Relaxed structures: PtTeSe on MoO3

In the stack, the two sheets are strained by up to about 3% to share a cell.

The stack (Mo20O60Pt12Se12Te12), relaxed in r2SCAN+rVV10:
116
Lattice="7.5019 0 0 3.7509 19.6321 0 0 0 25.987" pbc="T T F"
O 4.688 11.658 7.049
O 8.439 11.658 7.049
O 0.937 3.805 7.055
O 4.688 3.805 7.055
O 4.688 7.734 7.055
O 8.439 7.734 7.055
O 4.687 15.585 7.053
O 8.438 15.585 7.053
O 4.689 19.508 7.051
O 8.44 19.508 7.051
Mo 0.937 3.64 8.717
Mo 4.688 3.64 8.717
Mo 4.688 7.567 8.717
Mo 8.439 7.567 8.717
Mo 4.689 11.494 8.712
Mo 8.44 11.494 8.712
Mo 4.688 15.421 8.716
Mo 8.438 15.421 8.716
Mo 4.689 19.346 8.714
Mo 8.44 19.346 8.714
O 0.937 1.894 8.923
O 4.688 1.894 8.923
O 4.687 5.822 8.922
O 8.438 5.822 8.922
O 4.689 9.75 8.922
O 8.44 9.75 8.922
O 4.687 13.675 8.922
O 8.438 13.675 8.922
O 4.689 17.6 8.921
O 8.44 17.6 8.921
O 2.813 3.907 9.232
O 6.564 3.907 9.232
O 2.812 7.833 9.231
O 6.563 7.833 9.231
O 2.815 11.759 9.228
O 6.566 11.759 9.228
O 6.563 15.686 9.231
O 10.314 15.686 9.231
O 6.565 19.611 9.227
O 10.316 19.611 9.227
O 0.94 0.024 11.061
O 4.691 0.024 11.061
O 0.937 3.949 11.065
O 4.688 3.949 11.065
O 4.687 7.872 11.064
O 8.438 7.872 11.064
O 4.693 11.804 11.05
O 8.443 11.804 11.05
O 4.686 15.731 11.063
O 8.437 15.731 11.063
O 2.811 2.036 11.357
O 6.562 2.036 11.357
O 2.813 5.956 11.372
O 6.564 5.956 11.372
O 2.813 9.879 11.363
O 6.564 9.879 11.363
O 2.814 13.814 11.367
O 6.565 13.814 11.367
O 6.564 17.742 11.368
O 10.315 17.742 11.368
Mo 2.818 12.067 11.549
Mo 6.569 12.067 11.549
Mo 2.816 0.291 11.563
Mo 6.567 0.291 11.563
Mo 2.813 4.211 11.569
Mo 6.564 4.211 11.569
Mo 2.811 8.136 11.569
Mo 6.562 8.136 11.569
Mo 6.561 15.997 11.565
Mo 10.312 15.997 11.565
O 2.83 0.136 13.233
O 6.581 0.136 13.233
O 2.814 4.035 13.238
O 6.565 4.035 13.238
O 2.8 7.965 13.238
O 6.551 7.965 13.238
O 2.846 11.878 13.215
O 6.597 11.878 13.215
O 6.541 15.829 13.234
O 10.292 15.829 13.234
Se 4.064 2.338 16.201
Se 7.815 2.338 16.201
Se 2.182 5.619 16.207
Se 5.933 5.619 16.207
Se 4.069 8.894 16.216
Se 7.82 8.894 16.216
Se 5.923 12.167 16.243
Se 9.674 12.167 16.243
Se 4.071 15.426 16.23
Se 7.822 15.426 16.23
Se 5.93 18.686 16.219
Se 9.681 18.686 16.219
Pt 2.186 3.441 17.545
Pt 5.937 3.441 17.545
Pt 0.308 0.167 17.553
Pt 4.059 0.167 17.553
Pt 4.061 6.715 17.553
Pt 7.812 6.715 17.553
Pt 2.187 9.987 17.565
Pt 5.938 9.987 17.565
Pt 4.056 13.26 17.582
Pt 7.807 13.26 17.582
Pt 5.941 16.527 17.57
Pt 9.691 16.527 17.57
Te 2.183 1.272 19.013
Te 5.933 1.272 19.013
Te 4.062 4.539 19.01
Te 7.813 4.539 19.01
Te 2.185 7.811 19.022
Te 5.936 7.811 19.022
Te 4.063 11.082 19.034
Te 7.814 11.082 19.034
Te 5.931 14.361 19.046
Te 9.682 14.361 19.046
Te 4.066 17.634 19.027
Te 7.817 17.634 19.027
